Relaxed surfaces of TeW7Na16O32 (P-43m)

Miller indices refer to the conventional cell with roughly a = 9.1 Å. A slab's termination, or an adsorbate's site, needn't be the most stable one. Unless it was free, the lattice is the bulk crystal's, which may come from another functional.

A (100) slab (32 Na, 64 O, 2 Te and 14 W atoms), relaxed in r2SCAN with the first 68 atoms held:
112
Lattice="9.0944 0 0 0 9.0944 0 0 0 33.0151" pbc="T T F"
O 5.789 1.245 11.849
O 7.849 3.305 11.849
O 1.245 5.789 11.849
O 3.305 7.849 11.849
O 1.052 1.052 12.042
Na 3.417 1.135 11.959
Na 1.135 3.417 11.959
Na 7.959 5.678 11.959
Na 5.678 7.959 11.959
O 8.042 8.042 12.042
O 3.517 3.517 12.064
O 5.577 5.577 12.064
Te 0 0 13.094
W 4.547 4.547 13.094
O 8.042 1.052 14.146
O 5.577 3.517 14.124
O 3.517 5.577 14.124
O 1.052 8.042 14.146
Na 5.678 1.135 14.229
Na 7.959 3.417 14.229
Na 1.135 5.678 14.229
Na 3.417 7.959 14.229
O 3.305 1.245 14.339
O 1.245 3.305 14.339
O 7.849 5.789 14.339
O 5.789 7.849 14.339
W 2.276 2.276 15.37
W 6.818 6.818 15.37
O 1.245 1.245 16.399
O 3.306 3.306 16.4
O 5.788 5.788 16.4
O 7.849 7.849 16.399
Na 7.959 1.135 16.511
Na 5.684 3.41 16.504
Na 3.41 5.684 16.504
Na 1.135 7.959 16.511
O 5.577 1.03 16.611
O 8.064 3.517 16.611
O 1.03 5.577 16.611
O 3.517 8.064 16.611
W 4.547 0 17.641
W 0 4.547 17.641
O 3.517 1.03 18.671
O 1.03 3.517 18.671
O 8.064 5.577 18.671
O 5.577 8.064 18.671
Na 1.135 1.135 18.772
Na 3.41 3.41 18.778
Na 5.684 5.684 18.778
Na 7.959 7.959 18.772
O 7.849 1.245 18.883
O 5.788 3.306 18.882
O 3.306 5.788 18.882
O 1.245 7.849 18.883
W 6.818 2.276 19.912
W 2.276 6.818 19.912
O 5.789 1.245 20.943
O 7.849 3.305 20.943
O 1.245 5.789 20.943
O 3.305 7.849 20.943
O 1.052 1.052 21.136
Na 3.417 1.135 21.053
Na 1.135 3.417 21.053
Na 7.959 5.678 21.053
Na 5.678 7.959 21.053
O 8.042 8.042 21.136
O 3.517 3.517 21.158
O 5.577 5.577 21.158
O 5.691 0.831 7.467
Na 6.224 2.871 7.455
O 8.264 3.403 7.467
O 1.138 5.372 7.461
Na 1.69 7.404 7.454
O 3.723 7.957 7.461
W 0.102 4.442 8.529
W 4.653 8.992 8.529
O 3.548 1 9.451
O 8.094 5.547 9.451
O 1.134 3.413 9.597
O 5.682 7.961 9.597
Na 1.129 1.096 9.714
O 5.819 3.275 9.713
Na 3.448 3.414 9.729
Na 5.68 5.646 9.729
O 1.278 7.816 9.711
Na 7.998 7.966 9.714
O 7.876 1.218 9.861
O 3.335 5.76 9.861
W 6.827 2.268 10.817
W 2.285 6.81 10.817
W 4.556 4.538 22.189
Te 0.024 9.071 22.19
O 5.609 3.486 23.139
O 1.08 8.014 23.212
O 8.086 1.009 23.302
Na 5.717 1.14 23.279
Na 7.955 3.377 23.279
O 3.548 5.547 23.292
Na 1.171 5.682 23.278
Na 3.412 7.923 23.278
O 3.407 1.144 23.416
O 7.95 5.687 23.416
O 1.275 3.278 23.56
O 5.817 7.82 23.56
W 2.387 2.184 24.485
W 6.911 6.708 24.485
O 3.432 3.124 25.532
O 5.97 5.662 25.532
Na 8.545 0.549 25.555
O 1.464 1.159 25.569
Na 3.922 5.173 25.563
O 7.935 7.631 25.569

A (100) slab (32 Na, 64 O, 2 Te and 14 W atoms), relaxed in r2SCAN:
112
Lattice="9.0944 0 0 0 9.0944 0 0 0 35.0694" pbc="T T F"
O 5.557 1.007 7.588
O 3.538 8.087 7.588
W 4.547 0 8.578
Na 1.244 0.725 9.487
Na 3.819 3.303 9.499
Na 5.276 5.792 9.499
Na 7.85 8.369 9.487
O 3.446 1.103 9.558
O 5.649 7.992 9.558
O 8.14 1.514 9.684
O 6.058 3.602 9.686
O 3.036 5.492 9.686
O 0.954 7.581 9.684
W 7.007 2.465 10.668
W 2.087 6.629 10.668
O 5.92 1.381 11.598
O 3.174 7.713 11.598
Na 3.444 1.112 11.823
O 7.99 3.443 11.801
O 1.104 5.652 11.801
Na 5.651 7.982 11.823
O 1.08 1.02 11.913
O 3.543 3.494 11.944
O 5.552 5.6 11.944
O 8.015 8.075 11.913
Na 1.205 3.347 11.975
Na 7.889 5.747 11.975
Te 0 0 12.968
W 4.547 4.547 12.975
O 8.064 1.069 14.027
O 5.596 3.537 14.009
O 3.499 5.557 14.009
O 1.03 8.026 14.027
Na 5.706 1.164 14.07
Na 7.977 3.434 14.143
Na 1.117 5.66 14.143
Na 3.388 7.931 14.07
O 3.32 1.231 14.215
O 5.774 7.864 14.215
O 1.261 3.289 14.277
O 7.834 5.806 14.277
W 2.304 2.248 15.278
W 6.791 6.846 15.278
O 1.27 1.22 16.304
O 3.332 3.283 16.304
O 5.762 5.812 16.304
O 7.824 7.875 16.304
Na 7.97 1.144 16.397
Na 5.694 3.42 16.392
Na 3.401 5.674 16.392
Na 1.125 7.95 16.397
O 5.578 1.031 16.492
O 8.066 3.518 16.514
O 1.029 5.576 16.514
O 3.517 8.064 16.492
W 4.547 0 17.522
W 0 4.547 17.548
O 3.518 1.029 18.555
O 1.031 3.517 18.578
O 8.064 5.578 18.578
O 5.576 8.066 18.555
Na 1.144 1.125 18.673
Na 3.42 3.401 18.677
Na 5.674 5.694 18.677
Na 7.95 7.97 18.673
O 7.875 1.27 18.765
O 5.812 3.332 18.766
O 3.283 5.762 18.766
O 1.22 7.824 18.765
W 6.846 2.304 19.792
W 2.248 6.791 19.792
O 5.806 1.261 20.792
O 3.289 7.834 20.792
Na 3.434 1.117 20.926
O 7.864 3.32 20.854
O 1.231 5.774 20.854
Na 5.66 7.977 20.926
O 1.069 1.03 21.042
Na 1.164 3.388 20.999
Na 7.931 5.706 20.999
O 8.026 8.064 21.042
O 3.537 3.499 21.06
O 5.557 5.596 21.06
Te 0 0 22.101
W 4.547 4.547 22.094
Na 5.747 1.205 23.095
O 5.6 3.543 23.126
O 3.494 5.552 23.126
Na 3.347 7.889 23.095
O 8.075 1.08 23.157
Na 7.982 3.444 23.247
Na 1.112 5.651 23.247
O 1.02 8.015 23.157
O 3.443 1.104 23.269
O 5.652 7.99 23.269
O 1.381 3.174 23.472
O 7.713 5.92 23.472
W 2.465 2.087 24.401
W 6.629 7.007 24.401
O 1.514 0.954 25.386
O 3.602 3.036 25.384
O 5.492 6.058 25.384
O 7.581 8.14 25.386
O 7.992 3.446 25.512
O 1.103 5.649 25.512
Na 8.369 1.244 25.583
Na 5.792 3.819 25.57
Na 3.303 5.276 25.57
Na 0.725 7.85 25.583
W 0 4.547 26.491
O 1.007 3.538 27.482
O 8.087 5.557 27.482

A (210) slab (48 Na, 96 O, 3 Te and 21 W atoms), relaxed in r2SCAN with the first 86 atoms held:
168
Lattice="9.0944 0 0 0 20.3357 0 0 0 29.7861" pbc="T T F"
W 6.818 7.121 11.844
W 2.276 17.286 11.839
O 8.042 3.597 12.237
O 3.517 13.774 12.208
Na 5.678 3.559 12.349
O 5.788 8.503 12.304
Na 1.135 13.725 12.345
O 1.245 18.668 12.301
Na 7.959 18.817 12.349
Na 3.41 8.643 12.351
O 1.03 8.786 12.399
O 5.577 18.953 12.399
O 3.305 3.51 12.497
O 7.849 13.677 12.494
W 4.547 0 12.859
W 0 10.168 12.859
O 7.849 6.659 13.225
O 3.305 16.826 13.222
O 5.577 1.382 13.32
O 1.03 11.55 13.32
Na 7.959 1.519 13.369
O 1.245 1.668 13.418
Na 1.135 6.611 13.374
Na 3.41 11.693 13.368
O 5.788 11.833 13.414
Na 5.678 16.776 13.37
O 3.517 6.562 13.511
O 8.042 16.739 13.482
W 2.276 3.049 13.88
W 6.818 13.215 13.875
O 8.064 9.707 14.242
O 3.517 19.875 14.242
O 1.245 4.431 14.339
O 5.789 14.598 14.336
Na 7.959 4.58 14.39
O 5.577 4.718 14.432
Na 5.684 9.66 14.384
Na 3.417 14.745 14.385
O 1.052 14.857 14.423
Na 1.135 19.832 14.38
O 3.306 9.613 14.524
O 7.849 19.782 14.529
W 4.547 6.101 14.893
Te 0 16.269 14.893
O 3.306 2.588 15.262
O 7.849 12.756 15.257
Na 5.684 2.542 15.401
O 5.577 7.483 15.354
Na 7.959 7.622 15.396
O 1.245 7.77 15.447
Na 1.135 12.705 15.405
O 1.052 17.68 15.363
Na 3.417 17.792 15.401
O 5.789 17.939 15.45
O 8.064 2.494 15.544
O 3.517 12.662 15.544
W 2.276 9.152 15.906
W 6.818 19.322 15.911
O 3.517 5.64 16.275
O 8.042 15.798 16.304
O 5.788 0.369 16.372
Na 3.41 0.508 16.418
Na 1.135 5.591 16.412
O 1.245 10.533 16.368
Na 7.959 10.683 16.417
Na 5.678 15.761 16.416
O 1.03 0.651 16.466
O 5.577 10.819 16.466
O 7.849 5.542 16.561
O 3.305 15.712 16.564
W 0 2.034 16.927
W 4.547 12.201 16.927
O 3.305 8.691 17.289
O 7.849 18.86 17.292
O 1.03 3.416 17.387
Na 3.41 3.559 17.435
Na 5.678 8.642 17.437
O 5.577 13.584 17.387
Na 7.959 13.72 17.437
Na 1.135 18.812 17.441
O 5.788 3.698 17.481
O 8.042 8.605 17.549
O 1.245 13.869 17.485
O 3.517 18.763 17.578
W 6.818 5.081 17.942
W 2.276 15.251 17.947
O 7.938 17.885 7.323
O 7.598 1.451 8.423
O 0.564 15.855 8.443
O 3.185 11.765 8.491
Na 1.749 13.823 8.603
Na 2.752 16.605 8.608
W 8.954 17.503 8.668
O 1.284 18.604 8.761
Na 6.234 4.548 9.315
O 1.584 9.542 9.286
O 8.356 4.636 9.41
O 3.648 14.728 9.434
Na 3.267 19.639 9.373
O 5.517 20.059 9.386
W 6.639 1.052 9.799
W 2.33 11.045 9.831
O 5.642 2.539 10.201
Na 0.751 7.728 10.173
O 7.961 17.597 10.184
O 1.105 12.316 10.261
Na 5.708 17.888 10.287
O 7.737 7.59 10.443
Na 7.951 12.516 10.429
O 5.697 12.917 10.431
Na 3.42 2.405 10.525
O 1.215 2.685 10.479
O 3.377 17.685 10.483
Te 0.121 4.078 10.883
W 4.606 14.251 10.853
O 7.742 0.575 11.155
O 3.455 10.648 11.198
Na 0.984 0.514 11.26
O 1.205 5.512 11.307
O 5.733 5.763 11.302
Na 5.733 10.724 11.301
O 5.63 15.648 11.303
Na 8.006 15.719 11.423
O 1.255 15.909 11.412
O 3.463 0.41 11.494
O 8.023 10.589 11.52
Na 3.468 5.509 11.57
Na 8.009 16.865 18.235
O 8.008 1.624 18.29
O 3.477 11.782 18.268
O 5.798 6.46 18.368
Na 3.462 6.642 18.356
Na 5.527 1.516 18.533
O 1.109 6.698 18.5
Na 1.187 11.65 18.482
O 1.187 16.606 18.485
O 5.737 16.859 18.489
O 3.193 1.456 18.636
O 8.002 11.719 18.589
Te 0.057 8.128 18.94
W 4.696 18.293 18.876
O 7.915 4.675 19.298
Na 3.413 9.845 19.348
O 5.751 19.661 19.295
Na 7.961 19.973 19.267
O 1.175 9.487 19.379
O 3.198 14.802 19.355
Na 1.157 4.476 19.509
O 5.653 10.052 19.524
O 3.416 4.762 19.595
Na 5.314 14.629 19.577
O 1.088 19.826 19.591
W 2.089 0.976 19.991
W 6.877 11.323 19.956
O 3.829 17.84 20.32
O 0.965 2.304 20.399
Na 7.81 2.722 20.41
O 8.166 7.621 20.376
O 6.13 12.826 20.5
Na 1.709 17.822 20.46
O 5.826 3.751 21.03
W 4.402 4.854 21.116
Na 7.295 5.74 21.182
Na 6.273 8.538 21.176
O 5.108 6.5 21.344
O 7.731 10.603 21.296
O 3.044 0.583 21.371
O 3.378 4.474 22.455

A (110) slab (32 Na, 64 O, 2 Te and 14 W atoms), relaxed in r2SCAN with the first 44 atoms held:
112
Lattice="9.0944 0 0 0 12.8614 0 0 0 27.6889" pbc="T T F"
W 0 0 12.235
O 1.03 1.457 12.235
Na 3.41 1.608 12.235
O 5.788 1.755 12.235
W 6.818 3.212 12.235
O 5.789 4.67 12.235
Na 3.417 4.825 12.235
O 1.052 4.943 12.235
Te 0 6.431 12.235
O 1.052 7.918 12.235
Na 3.417 8.036 12.235
O 5.789 8.192 12.235
W 6.818 9.65 12.235
O 5.788 11.107 12.235
Na 3.41 11.254 12.235
O 1.03 11.404 12.235
O 8.064 0 13.692
O 7.849 3.213 13.691
O 8.042 6.431 13.723
O 7.849 9.648 13.691
Na 5.684 0 13.843
Na 1.135 3.212 13.848
Na 5.678 6.431 13.841
Na 1.135 9.65 13.848
O 3.306 0 13.99
O 3.517 3.215 13.993
O 3.305 6.431 13.996
O 3.517 9.646 13.993
W 2.276 0 15.447
O 1.245 1.456 15.448
Na 7.959 1.613 15.447
Na 7.959 11.248 15.447
O 1.245 11.405 15.448
O 5.577 1.758 15.45
W 4.547 3.215 15.45
O 5.577 4.672 15.45
Na 7.959 4.818 15.454
O 1.245 4.974 15.453
W 2.276 6.431 15.454
O 1.245 7.887 15.453
Na 7.959 8.044 15.454
O 5.577 8.189 15.45
W 4.547 9.646 15.45
O 5.577 11.103 15.45
Na 5.142 0 7.378
Na 5.143 6.431 7.378
O 3.024 0 7.507
O 3.77 3.216 7.481
O 3.024 6.431 7.499
O 3.77 9.646 7.481
O 5.795 1.719 8.803
O 5.795 4.712 8.803
O 5.795 8.149 8.803
O 5.795 11.142 8.803
W 4.759 3.216 8.889
W 4.759 9.646 8.889
W 2.137 0 9.017
W 2.14 6.431 9.011
O 1.084 1.437 9.055
O 1.086 4.995 9.054
O 1.086 7.867 9.054
O 1.084 11.425 9.055
Na 8.003 1.615 9.245
Na 8.006 4.804 9.237
Na 8.006 8.058 9.237
Na 8.003 11.247 9.245
O 3.284 0 10.416
O 3.716 3.215 10.352
O 3.288 6.431 10.409
O 3.716 9.646 10.352
Na 1.308 3.216 10.459
Na 1.308 9.645 10.459
Na 5.624 0 10.56
Na 5.619 6.431 10.563
O 8.011 0 10.814
O 7.86 3.213 10.788
O 7.978 6.431 10.795
O 7.86 9.649 10.788
O 3.332 0 16.883
O 3.466 3.215 16.874
O 3.318 6.431 16.901
O 3.466 9.647 16.874
Na 1.077 3.211 17.131
Na 1.077 9.65 17.131
Na 5.84 0 17.209
O 7.833 3.218 17.245
Na 5.858 6.431 17.22
O 7.833 9.643 17.245
O 8.256 0 17.378
O 8.27 6.431 17.355
Na 3.472 1.588 18.434
Na 3.458 4.832 18.445
Na 3.458 8.029 18.445
Na 3.472 11.274 18.434
O 5.648 1.775 18.618
W 6.693 3.218 18.65
O 5.635 4.651 18.619
O 5.635 8.21 18.619
W 6.693 9.643 18.65
O 5.648 11.086 18.618
W 0.219 6.431 18.818
Te 0.175 0 18.906
O 1.272 1.494 18.875
O 1.252 4.931 18.903
O 1.252 7.93 18.903
O 1.272 11.368 18.875
O 7.589 3.218 20.152
O 8.325 6.431 20.226
O 7.589 9.643 20.152
Na 0.604 3.2 20.35
Na 0.604 9.661 20.35
O 8.411 0 20.472
